Relaxed surfaces of Ti3Ga2Sn (Immm)

Miller indices refer to the conventional cell with roughly a = 12.2 Å, b = 4.0 Å, c = 8.1 Å. A slab's termination, or an adsorbate's site, needn't be the most stable one. Unless it was free, the lattice is the bulk crystal's, which may come from another functional.

A (100) slab (8 Ga, 4 Sn and 12 Ti atoms), relaxed in RPBE:
24
Lattice="4.1093 0 0 0 8.2134 0 0 0 25.0269" pbc="T T F"
Sn 2.055 0 7.135
Ga 2.055 4.107 7.36
Ti 0 2.163 7.451
Ti 0 6.051 7.451
Ga 0 0 9.287
Ti 2.055 2.121 9.429
Ga 0 4.107 9.414
Ti 2.055 6.093 9.429
Sn 2.055 0 11.442
Ga 2.055 4.107 11.422
Ti 0 2.101 11.459
Ti 0 6.112 11.459
Ga 0 0 13.605
Ti 2.055 2.005 13.568
Sn 0 4.107 13.585
Ti 2.055 6.208 13.568
Ga 2.055 0 15.613
Ti 0 1.986 15.598
Ti 0 6.227 15.598
Ga 2.055 4.107 15.74
Ti 2.055 1.944 17.576
Ti 2.055 6.269 17.576
Ga 0 0 17.667
Sn 0 4.107 17.891

A (100) slab with H added as an adsorbate (16 Ga, 1 H, 8 Sn and 24 Ti atoms), relaxed in RPBE with the first 24 atoms held:
49
Lattice="-8.2185 0 0 -4.1093 -8.2134 0 0 0 25.0269" pbc="T T F"
Sn -6.164 0 5.885
Sn -2.055 0 5.885
Ga -6.164 -4.107 6.11
Ga -2.055 -4.107 6.11
Ti -8.219 -6.051 6.201
Ti -4.109 -6.051 6.201
Ti -8.219 -2.163 6.201
Ti -4.109 -2.163 6.201
Ga -4.109 0 8.037
Ga 0 0 8.037
Ti -10.273 -6.093 8.179
Ti -6.164 -6.093 8.179
Ga -8.219 -4.107 8.164
Ga -4.109 -4.107 8.164
Ti -6.164 -2.121 8.179
Ti -2.055 -2.121 8.179
Ti -8.219 -6.112 10.209
Ti -4.109 -6.112 10.209
Ga -6.164 -4.107 10.172
Ga -2.055 -4.107 10.172
Ti -8.219 -2.101 10.209
Ti -4.109 -2.101 10.209
Sn -6.164 0 10.192
Sn -2.055 0 10.192
Ti -10.272 -6.191 12.32
Ti -6.164 -6.191 12.308
Sn -8.219 -4.106 12.339
Sn -4.109 -4.108 12.339
Ti -6.163 -2.023 12.32
Ti -2.055 -2.022 12.308
Ga -8.217 0 12.349
Ga -4.11 0 12.349
Ga -6.159 0 14.31
Ga -2.057 0 14.29
Ti -8.204 -6.228 14.358
Ti -4.123 -6.235 14.36
Ti -8.232 -1.979 14.36
Ti -4.095 -1.986 14.358
Ga -6.165 -4.117 14.515
Ga -2.056 -4.097 14.515
Ti -10.281 -6.276 16.318
Ti -6.171 -1.938 16.318
Ti -6.167 -6.387 16.358
Ti -2.057 -1.826 16.358
Ga -8.113 0 16.381
Ga -4.221 0 16.371
Sn -8.222 -4.108 16.646
Sn -4.113 -4.106 16.646
H -1.933 0 17.133

A (100) slab with H added as an adsorbate (16 Ga, 1 H, 8 Sn and 24 Ti atoms), relaxed in RPBE with the first 24 atoms held:
49
Lattice="-8.2185 0 0 -4.1093 -8.2134 0 0 0 25.0269" pbc="T T F"
Sn -6.164 0 5.885
Sn -2.055 0 5.885
Ga -6.164 -4.107 6.11
Ga -2.055 -4.107 6.11
Ti -8.219 -6.051 6.201
Ti -4.109 -6.051 6.201
Ti -8.219 -2.163 6.201
Ti -4.109 -2.163 6.201
Ga -4.109 0 8.037
Ga 0 0 8.037
Ti -10.273 -6.093 8.179
Ti -6.164 -6.093 8.179
Ga -8.219 -4.107 8.164
Ga -4.109 -4.107 8.164
Ti -6.164 -2.121 8.179
Ti -2.055 -2.121 8.179
Ti -8.219 -6.112 10.209
Ti -4.109 -6.112 10.209
Ga -6.164 -4.107 10.172
Ga -2.055 -4.107 10.172
Ti -8.219 -2.101 10.209
Ti -4.109 -2.101 10.209
Sn -6.164 0 10.192
Sn -2.055 0 10.192
Ti -10.271 -6.206 12.319
Ti -6.166 -6.206 12.319
Sn -8.219 -4.111 12.34
Sn -4.109 -4.104 12.33
Ti -6.164 -2.01 12.319
Ti -2.054 -2.01 12.319
Ga -8.219 -0.007 12.344
Ga -8.219 -8.211 12.357
Ti -4.109 -6.233 14.333
Ti -8.219 -1.981 14.349
Ti -4.109 -1.978 14.346
Ga -6.165 -0.004 14.346
Ga -2.053 -0.004 14.346
Ti -8.219 -6.232 14.361
Ga -6.158 -4.109 14.499
Ga -2.061 -4.109 14.499
H -4.109 -6.56 16.197
Ti -10.338 -6.299 16.315
Ti -6.099 -6.299 16.315
Ti -6.147 -1.923 16.328
Ti -2.072 -1.923 16.328
Ga -8.219 -8.196 16.405
Sn -8.219 -4.129 16.624
Ga -8.219 -0.206 16.578
Sn -4.109 -4.021 16.684

A (100) slab with H added as an adsorbate (16 Ga, 1 H, 8 Sn and 24 Ti atoms), relaxed in RPBE with the first 24 atoms held:
49
Lattice="-8.2185 0 0 -4.1093 -8.2134 0 0 0 25.0269" pbc="T T F"
Sn -6.164 0 5.885
Sn -2.055 0 5.885
Ga -6.164 -4.107 6.11
Ga -2.055 -4.107 6.11
Ti -8.219 -6.051 6.201
Ti -4.109 -6.051 6.201
Ti -8.219 -2.163 6.201
Ti -4.109 -2.163 6.201
Ga -4.109 0 8.037
Ga 0 0 8.037
Ti -10.273 -6.093 8.179
Ti -6.164 -6.093 8.179
Ga -8.219 -4.107 8.164
Ga -4.109 -4.107 8.164
Ti -6.164 -2.121 8.179
Ti -2.055 -2.121 8.179
Ti -8.219 -6.112 10.209
Ti -4.109 -6.112 10.209
Ga -6.164 -4.107 10.172
Ga -2.055 -4.107 10.172
Ti -8.219 -2.101 10.209
Ti -4.109 -2.101 10.209
Sn -6.164 0 10.192
Sn -2.055 0 10.192
Ti -10.27 -6.209 12.313
Ti -6.165 -6.208 12.311
Sn -8.216 -4.107 12.333
Sn -4.111 -4.104 12.335
Ti -6.163 -2.003 12.32
Ti -2.058 -2.008 12.312
Ga -8.217 -0.001 12.354
Ga -4.111 -0.004 12.36
Ga -6.165 -8.212 14.349
Ti -8.218 -6.224 14.341
Ti -4.102 -6.224 14.333
Ti -8.236 -1.993 14.335
Ti -4.096 -1.994 14.361
Ga -6.157 -0.016 14.378
Ga -6.157 -4.098 14.51
Ga -2.057 -4.113 14.494
Ti -10.275 -6.261 16.327
Ti -6.154 -6.284 16.318
Ti -2.028 -1.949 16.304
Ga -12.316 -8.21 16.388
Ga -8.213 -8.212 16.405
Ti -6.162 -1.948 16.465
Sn -8.204 -4.119 16.65
Sn -4.109 -4.11 16.662
H -5.818 -2.079 18.183

A (100) slab with N added as an adsorbate (16 Ga, 1 N, 8 Sn and 24 Ti atoms), relaxed in RPBE with the first 24 atoms held:
49
Lattice="-8.2185 0 0 -4.1093 -8.2134 0 0 0 25.0269" pbc="T T F"
Sn -6.164 0 5.885
Sn -2.055 0 5.885
Ga -6.164 -4.107 6.11
Ga -2.055 -4.107 6.11
Ti -8.219 -6.051 6.201
Ti -4.109 -6.051 6.201
Ti -8.219 -2.163 6.201
Ti -4.109 -2.163 6.201
Ga -4.109 0 8.037
Ga 0 0 8.037
Ti -10.273 -6.093 8.179
Ti -6.164 -6.093 8.179
Ga -8.219 -4.107 8.164
Ga -4.109 -4.107 8.164
Ti -6.164 -2.121 8.179
Ti -2.055 -2.121 8.179
Ti -8.219 -6.112 10.209
Ti -4.109 -6.112 10.209
Ga -6.164 -4.107 10.172
Ga -2.055 -4.107 10.172
Ti -8.219 -2.101 10.209
Ti -4.109 -2.101 10.209
Sn -6.164 0 10.192
Sn -2.055 0 10.192
Ti -10.273 -6.176 12.302
Ti -6.164 -6.187 12.315
Sn -8.219 -4.107 12.347
Sn -4.109 -4.107 12.347
Ti -6.164 -2.037 12.302
Ti -2.055 -2.026 12.315
Ga -4.109 0 12.356
Ga -0.001 0 12.355
Ga -6.164 0 14.267
Ga -2.055 0 14.26
Ti -8.25 -6.226 14.382
Ti -4.079 -6.228 14.381
Ti -8.188 -1.986 14.381
Ti -4.14 -1.987 14.382
Ga -10.274 -4.138 14.545
Ga -6.165 -4.076 14.545
Ti -6.165 -6.317 16.297
Ti -2.056 -1.896 16.297
Ga -4.014 0 16.381
Ga -0.099 0 16.385
Ti -10.275 -6.467 16.502
Ti -6.166 -1.746 16.502
Sn -8.22 -4.106 16.661
Sn -4.11 -4.107 16.661
N -6.168 0 17.301

A (100) slab with N added as an adsorbate (16 Ga, 1 N, 8 Sn and 24 Ti atoms), relaxed in RPBE with the first 24 atoms held:
49
Lattice="-8.2185 0 0 -4.1093 -8.2134 0 0 0 25.0269" pbc="T T F"
Sn -6.164 0 5.885
Sn -2.055 0 5.885
Ga -6.164 -4.107 6.11
Ga -2.055 -4.107 6.11
Ti -8.219 -6.051 6.201
Ti -4.109 -6.051 6.201
Ti -8.219 -2.163 6.201
Ti -4.109 -2.163 6.201
Ga -4.109 0 8.037
Ga 0 0 8.037
Ti -10.273 -6.093 8.179
Ti -6.164 -6.093 8.179
Ga -8.219 -4.107 8.164
Ga -4.109 -4.107 8.164
Ti -6.164 -2.121 8.179
Ti -2.055 -2.121 8.179
Ti -8.219 -6.112 10.209
Ti -4.109 -6.112 10.209
Ga -6.164 -4.107 10.172
Ga -2.055 -4.107 10.172
Ti -8.219 -2.101 10.209
Ti -4.109 -2.101 10.209
Sn -6.164 0 10.192
Sn -2.055 0 10.192
Ga -4.109 -8.207 12.344
Ti -10.265 -6.201 12.31
Ti -6.172 -6.201 12.31
Sn -8.219 -4.106 12.341
Sn -4.109 -4.109 12.332
Ti -6.173 -2.014 12.321
Ti -2.046 -2.014 12.321
Ga -4.109 -0.003 12.358
Ti -8.219 -6.227 14.323
Ti -4.109 -2.009 14.339
Ga -6.158 -0.001 14.342
Ga -2.061 -0.001 14.342
Ti -4.109 -6.228 14.371
Ti -8.219 -1.971 14.352
Ga -6.152 -4.099 14.507
Ga -2.066 -4.099 14.507
Ti -10.365 -6.289 16.328
Ti -6.072 -6.289 16.328
Ti -6.192 -1.911 16.34
Ti -2.027 -1.911 16.34
Ga -8.219 -8.21 16.364
N -4.109 -6.288 16.513
Sn -8.219 -4.132 16.618
Ga -8.219 -0.173 16.64
Sn -4.109 -3.828 16.886
